Relaxed structures: Pnnm RuSb2(110) on P31c Si3N4(10-10)

3 cells of RuSb2(110) on 2 of Si3N4(10-10), with [1-11] along [1-213]; the film is strained by +2.0% and −1.0% in the plane and −0.1% along its normal. The learned potential PET-MAD placed the film on the substrate, for up to three pairs of terminations. DFT then relaxed up to 6 Å on each side of the interface, with the rest of the substrate held and the rest of the film rigid, and the same atoms of each slab alone.

The interface (96 N, 30 Ru, 60 Sb and 72 Si atoms), relaxed in r2SCAN+rVV10:
258
Lattice="5.6136 7.7442 0 -5.6136 7.7442 0 0 0 56" pbc="T T F"
Si -0.043 0.753 7.219
Si -0.043 8.497 7.219
N -4.016 8.797 7.361
N 1.598 8.797 7.361
N 2.188 3.832 7.496
N 2.188 11.576 7.496
N 0.08 6.882 7.71
N -1.338 9.376 7.691
N 4.275 9.376 7.691
N 0.08 14.626 7.71
Si -2.974 10.081 7.843
Si 2.639 10.081 7.843
N -2.663 6.314 8.067
N 2.951 6.314 8.067
Si -3.933 7.311 8.321
Si 1.681 7.311 8.321
Si -2.955 4.718 8.811
Si 2.658 4.718 8.811
Si -1.159 6.425 8.83
Si 4.455 6.425 8.83
N -1.267 4.861 9.506
Si -1.208 9.325 9.509
Si 4.406 9.325 9.509
N -1.267 12.605 9.506
N -2.721 10.049 9.66
N 2.893 10.049 9.66
N 0.167 2.43 9.998
N -4.028 7.73 9.991
N -1.152 7.704 10.004
N 1.585 7.73 9.991
N 4.462 7.704 10.004
N 0.167 10.174 9.998
N 1.467 4.974 10.124
N 1.467 12.718 10.124
Si -0.031 4.106 10.436
Si -0.031 11.85 10.436
Si -4.014 9.356 10.522
Si 1.6 9.355 10.522
Si -3.997 6.413 11.074
Si 1.617 6.413 11.074
Si -1.172 7.4 11.677
Si 4.442 7.4 11.677
N -2.595 6.502 12.073
N 0.223 6.506 12.096
N 3.018 6.502 12.073
N 0.223 14.25 12.096
N -0.316 3.872 12.168
N -4.083 9.431 12.243
N 1.53 9.431 12.243
N -0.316 11.616 12.168
N -1.277 8.902 12.548
N 4.337 8.902 12.548
Si -0.001 2.301 12.819
Si -0.001 10.045 12.819
Si -0.001 5.221 13.203
Si -0.001 12.966 13.203
Si -2.808 9.093 13.368
Si 2.806 9.093 13.368
Si -2.808 6.173 13.752
Si 2.806 6.173 13.752
N 1.53 5.03 14.023
N 1.53 12.774 14.023
N -1.277 5.559 14.328
N -1.277 13.303 14.328
N -3.123 7.744 14.403
N 2.491 7.744 14.403
N 0.218 2.664 14.505
N -2.589 10.372 14.526
N 0.218 10.409 14.505
N 3.025 10.372 14.526
Si 1.64 3.558 14.939
Si 1.64 11.303 14.939
Si -1.166 2.557 15.518
Si -1.166 10.301 15.518
Si -1.166 5.501 16.061
Si -2.808 7.966 16.089
Si 2.806 7.966 16.089
Si -1.166 13.245 16.061
N -1.277 8.772 16.334
N 4.337 8.772 16.334
N -1.163 3.872 16.639
N 1.644 3.872 16.639
N -2.589 6.324 16.618
N 3.025 6.324 16.618
N -1.163 11.616 16.639
N 1.644 11.616 16.639
N 0.218 6.324 16.66
N 0.218 14.068 16.66
N -4.083 8.772 16.944
N 1.53 8.772 16.944
Si -0.001 0.222 17.188
Si -3.973 5.501 17.217
Si 1.64 5.501 17.217
Si -0.001 7.966 17.188
Si 1.64 2.557 17.76
Si 1.64 10.301 17.76
Si -1.166 3.558 18.338
Si -1.166 11.303 18.338
N 0.218 2.628 18.752
N -2.589 10.409 18.773
N 0.218 10.372 18.752
N 3.024 10.409 18.773
N 1.53 5.559 18.95
N -0.316 7.744 18.874
N 5.298 7.744 18.874
N 1.53 13.303 18.95
N -1.277 5.03 19.255
N -1.277 12.774 19.255
Si -0.001 6.173 19.525
Si -0.001 13.917 19.525
Si -0.001 1.349 19.909
Si -0.001 9.093 19.909
Si -2.808 5.221 20.075
Si 2.806 5.221 20.075
Si -2.808 10.045 20.459
Si 2.806 10.045 20.459
N -4.083 8.902 20.73
N 1.53 8.902 20.73
N -1.252 9.479 21.039
N -1.245 1.731 21.059
N 2.491 3.88 21.132
N 2.499 11.623 21.134
N -2.59 6.497 21.2
N 0.212 6.5 21.206
N 3.023 6.519 21.181
N 0.204 14.272 21.208
Si -3.979 7.412 21.627
Si 1.629 7.409 21.614
Si -1.187 6.408 22.206
Si 4.412 6.457 22.205
Si -1.174 1.638 22.798
Si -2.83 4.102 22.844
Si 2.783 4.1 22.838
Si -1.187 9.383 22.766
N -1.336 12.715 23.099
N -1.319 4.936 23.158
N -3.97 7.712 23.297
N -1.234 7.744 23.256
N 1.638 7.718 23.281
N 4.367 7.753 23.322
N -2.619 10.191 23.313
N 3.006 10.198 23.315
N 0.12 10.089 23.638
N 0.124 2.324 23.724
N 1.58 4.889 23.784
N 1.558 12.64 23.761
Si -3.926 9.295 23.92
Si 1.664 9.322 23.858
Si -0.104 12.455 24.299
Si -0.07 4.636 24.381
Si -3.986 6.468 24.512
Si 1.621 6.48 24.489
Si -1.257 7.321 24.919
Si 4.363 7.34 25.021
N 0.049 6.268 25.137
N 0.05 14.022 25.167
Si -0.127 9.928 25.43
Si -0.078 2.121 25.526
N -2.743 6.81 25.611
N 2.809 6.898 25.642
N 1.493 9.337 25.59
N -4.081 9.211 25.671
N -0.546 11.532 25.671
N -0.297 3.746 25.866
N -1.279 8.779 25.878
N 4.343 8.768 26.037
Si -2.868 8.326 26.648
Si 2.6 8.451 26.597
Sb -1.44 12.182 27.384
Sb 1.018 4.169 27.463
Sb -0.219 7.126 27.856
Sb 1.047 13.873 28.445
Sb 4.809 8.666 28.784
Sb 2.829 11.326 28.771
Ru 2.242 8.76 29.002
Ru -2.543 7.64 29.097
Ru 1.114 2.432 29.393
Ru -0.641 4.975 29.385
Ru 4.151 6.237 29.368
Ru 0.264 11.492 29.371
Sb -0.433 9.1 30.069
Sb 1.585 6.391 30.156
Sb -2.34 11.531 30.209
Sb -2.054 6.04 31.337
Sb -3.861 8.511 31.324
Sb -0.196 3.358 31.399
Sb 3.043 9.452 31.723
Sb 1.233 12.098 31.749
Sb 4.991 6.898 31.754
Sb 1.439 6.407 33.003
Sb -0.433 8.988 33.003
Sb -2.304 11.57 33.003
Ru 0.739 3.975 33.783
Ru -1.132 6.556 33.783
Ru 3.547 7.847 33.784
Ru -3.003 9.137 33.783
Ru 1.676 10.429 33.784
Ru -0.195 13.01 33.784
Sb 0.04 1.548 34.562
Sb -1.831 4.13 34.562
Sb -3.702 6.711 34.562
Sb 4.018 6.216 35.828
Sb 2.147 8.797 35.828
Sb 0.275 11.379 35.828
Sb 1.637 4.616 36.184
Sb -0.234 7.197 36.184
Sb -2.106 9.779 36.184
Sb 0.001 1.543 37.45
Sb -1.87 4.125 37.45
Sb -3.741 6.706 37.45
Ru 2.11 2.984 38.231
Ru 0.239 5.565 38.231
Ru 4.915 6.855 38.229
Ru -1.632 8.147 38.231
Ru 3.044 9.437 38.229
Ru 1.173 12.018 38.229
Sb 2.345 7.011 39.009
Sb 0.474 9.592 39.009
Sb -1.397 12.173 39.009
Sb 0.709 3.934 40.274
Sb -1.162 6.515 40.274
Sb -3.033 9.097 40.274
Sb -1.672 2.334 40.631
Sb -3.543 4.915 40.631
Sb -5.414 7.497 40.631
Sb 2.307 7.006 41.896
Sb 0.435 9.587 41.896
Sb -1.436 12.168 41.896
Ru 1.607 4.573 42.676
Ru -0.264 7.155 42.676
Ru 4.415 8.446 42.678
Ru -2.135 9.736 42.676
Ru 2.544 11.027 42.678
Ru 0.673 13.609 42.678
Sb 0.908 2.147 43.456
Sb -0.963 4.729 43.456
Sb -2.834 7.31 43.456
Sb 4.848 6.792 44.717
Sb 2.977 9.373 44.717
Sb 1.105 11.954 44.717
Sb 2.482 5.165 45.108
Sb 0.611 7.747 45.108
Sb -1.261 10.328 45.108
Sb 0.81 2.091 46.313
Sb -1.061 4.673 46.313
Sb -2.932 7.254 46.313
Ru 3.863 9.974 47.072
Ru 1.992 12.556 47.072
Ru 0.12 15.137 47.072
Ru 1.095 6.123 47.178
Ru -0.776 8.704 47.178
Ru -2.647 11.286 47.178
Sb 3.203 7.556 47.842
Sb 1.331 10.137 47.842
Sb -0.54 12.719 47.842
Sb 0.919 4.037 48.842
Sb -0.952 6.619 48.842
Sb -2.824 9.2 48.842

The strained slab of Pnnm RuSb2(110) alone (30 Ru and 60 Sb atoms), relaxed in r2SCAN+rVV10:
90
Lattice="5.6136 7.7442 0 -5.6136 7.7442 0 0 0 35.84" pbc="T T F"
Sb -1.707 5.971 7.091
Sb 1.316 4.685 7.612
Sb -2.193 9.604 7.65
Sb 4.763 8.782 8.465
Sb 2.842 11.375 8.548
Sb 0.925 13.883 8.619
Ru 1.289 2.462 9.177
Ru -2.55 7.523 9.205
Ru -0.638 4.976 9.342
Ru 4.014 6.392 9.316
Ru 2.275 8.926 9.336
Ru 0.299 11.449 9.326
Sb 1.47 6.509 10.041
Sb -0.349 8.98 10.002
Sb -2.232 11.663 10.07
Sb -0.133 3.354 11.288
Sb -2.036 5.96 11.306
Sb -3.898 8.56 11.254
Sb 4.941 6.924 11.67
Sb 3.102 9.502 11.68
Sb 1.192 12.067 11.675
Sb 1.413 6.403 12.925
Sb -0.458 8.985 12.925
Sb -2.329 11.566 12.925
Ru 0.714 3.971 13.705
Ru -1.157 6.553 13.705
Ru 3.522 7.844 13.707
Ru -3.028 9.134 13.705
Ru 1.651 10.425 13.707
Ru -0.22 13.007 13.707
Sb 0.015 1.545 14.485
Sb -1.856 4.126 14.485
Sb -3.727 6.708 14.485
Sb 3.993 6.213 15.75
Sb 2.122 8.794 15.75
Sb 0.25 11.375 15.75
Sb 1.612 4.612 16.106
Sb -0.26 7.194 16.106
Sb -2.131 9.775 16.106
Sb -0.024 1.54 17.372
Sb -1.895 4.121 17.372
Sb -3.766 6.703 17.372
Ru 2.085 2.981 18.153
Ru 0.214 5.562 18.153
Ru 4.89 6.852 18.152
Ru -1.657 8.143 18.153
Ru 3.019 9.434 18.152
Ru 1.148 12.015 18.152
Sb 2.32 7.007 18.931
Sb 0.449 9.589 18.931
Sb -1.422 12.17 18.931
Sb 0.684 3.931 20.197
Sb -1.187 6.512 20.197
Sb -3.058 9.094 20.197
Sb 3.917 10.075 20.553
Sb 2.046 12.656 20.553
Sb 0.174 15.238 20.553
Sb 2.282 7.002 21.819
Sb 0.41 9.584 21.819
Sb -1.461 12.165 21.819
Ru 1.582 4.57 22.599
Ru -0.289 7.152 22.599
Ru 4.39 8.443 22.6
Ru -2.16 9.733 22.599
Ru 2.519 11.024 22.6
Ru 0.648 13.606 22.6
Sb 0.883 2.144 23.378
Sb -0.988 4.725 23.378
Sb -2.859 7.307 23.378
Sb 4.823 6.788 24.64
Sb 2.951 9.37 24.64
Sb 1.08 11.951 24.64
Sb 2.457 5.162 25.031
Sb 0.585 7.744 25.031
Sb -1.286 10.325 25.031
Sb 0.785 2.088 26.235
Sb -1.086 4.669 26.235
Sb -2.957 7.251 26.235
Ru 3.838 9.971 26.994
Ru 1.967 12.552 26.994
Ru 0.095 15.134 26.994
Ru 1.07 6.119 27.1
Ru -0.801 8.701 27.1
Ru -2.672 11.282 27.1
Sb 3.177 7.553 27.764
Sb 1.306 10.134 27.764
Sb -0.565 12.716 27.764
Sb 0.894 4.034 28.765
Sb -0.978 6.615 28.765
Sb -2.849 9.197 28.765

The interface (96 N, 30 Ru, 60 Sb and 72 Si atoms), relaxed in r2SCAN+rVV10:
258
Lattice="5.6136 7.7442 0 -5.6136 7.7442 0 0 0 56" pbc="T T F"
N 0.843 6.242 6.764
N 0.843 13.987 6.764
N -4.096 9.035 6.948
N 1.518 9.035 6.948
N -2.829 3.973 7.346
N 2.784 3.973 7.346
Si -4.936 7.752 7.455
Si 0.678 7.752 7.455
Si -3.775 5.329 7.647
Si 1.839 5.329 7.647
Si 1.753 2.566 7.957
Si 1.753 10.31 7.957
Si -1.454 3.574 8.615
Si -1.454 11.318 8.615
N 0.137 2.799 8.852
N 0.137 10.543 8.852
N -0.168 7.744 8.998
N 5.445 7.744 8.998
N -2.599 10.151 9.154
N 3.015 10.151 9.154
N 1.544 5.553 9.321
N 1.544 13.297 9.321
N -1.34 5.07 9.519
N -1.34 12.814 9.519
Si -0.017 6.179 9.775
Si -0.017 13.924 9.775
Si -0.034 1.431 10.043
Si -0.034 9.175 10.043
Si -2.817 5.232 10.438
Si 2.796 5.232 10.438
Si -2.828 9.982 10.804
Si 2.785 9.982 10.804
N -4.171 8.925 11.017
N 1.443 8.925 11.017
N -1.266 9.395 11.304
N 4.348 9.395 11.304
N 2.494 3.848 11.408
N 2.494 11.592 11.408
N 0.181 6.541 11.462
N 0.181 14.285 11.462
N -2.62 6.516 11.557
N 2.994 6.516 11.557
Si -4.027 7.454 11.919
Si 1.587 7.454 11.919
Si -1.166 6.429 12.504
Si 4.447 6.429 12.504
Si -1.166 1.629 13.048
Si -1.166 9.373 13.048
Si -2.808 4.094 13.076
Si 2.806 4.094 13.076
N -1.277 4.9 13.321
N -1.277 12.644 13.321
N 0.218 2.452 13.647
N -3.97 7.744 13.626
N -1.163 7.744 13.626
N 1.644 7.744 13.626
N 4.45 7.744 13.626
N -2.589 10.196 13.605
N 0.218 10.196 13.647
N 3.024 10.196 13.605
N 1.53 4.9 13.931
N 1.53 12.644 13.931
Si -0.001 4.094 14.175
Si -3.973 9.373 14.204
Si 1.64 9.373 14.204
Si -0.001 11.838 14.175
Si -3.973 6.429 14.747
Si 1.64 6.429 14.747
Si -1.166 7.431 15.325
Si 4.447 7.431 15.325
N 0.218 6.5 15.739
N 0.218 14.244 15.739
N -2.589 6.536 15.76
N 3.024 6.536 15.76
N -0.316 3.872 15.861
N -4.083 9.431 15.937
N 1.53 9.431 15.937
N -0.316 11.616 15.861
N -1.277 8.902 16.242
N 4.337 8.902 16.242
Si -0.001 2.301 16.512
Si -0.001 10.045 16.512
Si -0.001 5.221 16.896
Si -0.001 12.966 16.896
Si -2.808 9.093 17.062
Si 2.806 9.093 17.062
Si -2.808 6.173 17.446
Si 2.806 6.173 17.446
N 1.53 5.03 17.716
N 1.53 12.774 17.716
N -1.277 5.559 18.021
N -1.277 13.303 18.021
N -3.123 7.744 18.097
N 2.491 7.744 18.097
N 0.218 2.664 18.198
N -2.589 10.372 18.219
N 0.218 10.409 18.198
N 3.025 10.372 18.219
Si 1.64 3.558 18.633
Si 1.64 11.303 18.633
Si -1.166 2.557 19.211
Si -1.166 10.301 19.211
Si -1.166 5.501 19.754
Si -2.808 7.966 19.783
Si 2.806 7.966 19.783
Si -1.166 13.245 19.754
N -1.277 8.772 20.027
N 4.337 8.772 20.027
N -1.163 3.872 20.332
N 1.644 3.872 20.332
N -2.589 6.324 20.311
N 3.025 6.324 20.311
N -1.163 11.616 20.332
N 1.644 11.616 20.332
N 0.218 6.324 20.353
N 0.218 14.068 20.353
N -4.083 8.772 20.637
N 1.53 8.772 20.637
Si -0.001 0.222 20.882
Si -3.973 5.501 20.91
Si 1.64 5.501 20.91
Si -0.001 7.966 20.882
Si 1.625 2.566 21.462
Si 1.61 10.305 21.454
Si -1.211 3.533 22.016
Si -1.212 11.355 22.054
N 0.191 2.635 22.433
N 0.167 10.387 22.42
N -0.302 7.722 22.541
N 2.974 10.416 22.491
N -2.634 10.454 22.517
N 1.576 5.481 22.631
N 5.31 7.762 22.598
N 1.478 13.297 22.649
N -1.338 5.026 22.851
N -1.316 12.818 22.998
Si 0.007 6.09 23.052
Si -0.034 13.933 23.289
Si -0.024 1.389 23.615
Si -0.046 9.103 23.551
Si -2.825 5.264 23.732
Si 2.796 5.26 23.918
Si -2.794 10.073 24.207
Si 2.755 10.094 24.188
N 1.466 8.95 24.417
N -4.139 8.986 24.514
N -1.282 1.819 24.729
N 0.279 6.239 24.687
N -1.311 9.338 24.69
N -2.576 6.646 24.751
N 2.479 11.695 24.85
N 2.78 3.871 25.023
N 2.916 6.642 25.031
N 0.137 14.276 25.009
Si 1.377 7.439 25.271
Si -4.007 7.438 25.355
Si -1.073 6.521 25.657
Si 4.31 6.598 26.118
Si -1.032 1.854 26.446
Si -1.003 9.134 26.406
Si -2.785 4.207 26.539
N 0.035 7.776 26.485
N -1.414 5.253 26.711
Si -2.189 11.677 26.712
N 4.633 8.005 27.036
N 3.181 10.363 27.108
N -1.034 10.551 27.234
N 3.899 5.429 27.284
Sb 0.989 3.001 27.747
Sb -3.029 7.947 27.718
Sb -0.184 5.853 28.33
Sb 1.307 12.742 28.73
Sb 4.901 7.713 29.077
Sb 3.053 10.222 29.189
Ru -1.257 13.027 29.61
Ru -2.298 6.487 29.797
Ru -4.215 9.066 29.777
Ru 0.464 10.405 29.787
Ru -0.401 3.807 29.923
Ru 2.328 7.752 29.893
Sb -2.089 10.524 30.457
Sb 1.792 5.271 30.604
Sb -0.224 7.989 30.599
Sb -1.858 4.84 31.821
Sb -3.707 7.399 31.8
Sb 0.052 2.215 31.867
Sb -0.478 13.502 32.109
Sb 3.259 8.344 32.206
Sb 1.363 10.948 32.158
Sb 1.615 5.277 33.437
Sb -0.256 7.858 33.437
Sb -2.127 10.439 33.437
Ru 0.916 2.844 34.217
Ru -0.955 5.426 34.217
Ru 3.724 6.717 34.218
Ru -2.827 8.007 34.217
Ru 1.853 9.299 34.218
Ru -0.019 11.88 34.218
Sb 0.217 0.418 34.996
Sb -1.654 3 34.996
Sb -3.526 5.581 34.996
Sb 2.323 7.667 36.261
Sb 0.452 10.249 36.261
Sb -1.419 12.83 36.261
Sb 1.813 3.486 36.618
Sb -0.058 6.067 36.618
Sb -1.929 8.648 36.618
Sb 0.178 0.413 37.883
Sb -1.693 2.995 37.883
Sb -3.564 5.576 37.883
Ru 0.415 4.435 38.665
Ru -1.456 7.017 38.665
Ru 3.221 8.307 38.663
Ru -3.327 9.598 38.665
Ru 1.35 10.888 38.663
Ru -0.521 13.469 38.663
Sb 2.522 5.88 39.443
Sb 0.651 8.462 39.443
Sb -1.22 11.043 39.443
Sb 0.886 2.804 40.708
Sb -0.985 5.385 40.708
Sb -2.856 7.967 40.708
Sb 4.119 8.948 41.065
Sb 2.248 11.529 41.065
Sb 0.376 14.111 41.065
Sb 2.483 5.875 42.33
Sb 0.612 8.457 42.33
Sb -1.259 11.038 42.33
Ru 1.784 3.443 43.11
Ru -0.087 6.025 43.11
Ru 4.592 7.316 43.111
Ru -1.959 8.606 43.11
Ru 2.721 9.897 43.111
Ru 0.85 12.479 43.111
Sb -0.786 3.598 43.89
Sb -2.657 6.18 43.89
Sb -4.529 8.761 43.89
Sb 3.153 8.243 45.151
Sb 1.282 10.824 45.151
Sb -0.589 13.405 45.151
Sb 2.658 4.035 45.542
Sb 0.787 6.617 45.542
Sb -1.084 9.198 45.542
Sb -0.884 3.543 46.747
Sb -2.755 6.124 46.747
Sb -4.626 8.705 46.747
Ru 4.04 8.844 47.505
Ru 2.168 11.426 47.505
Ru 0.297 14.007 47.505
Ru 1.272 4.993 47.611
Ru -0.599 7.574 47.611
Ru -2.47 10.155 47.611
Sb 3.379 6.426 48.275
Sb 1.508 9.007 48.275
Sb -0.363 11.589 48.275
Sb 1.096 2.907 49.276
Sb -0.776 5.488 49.276
Sb -2.647 8.07 49.276
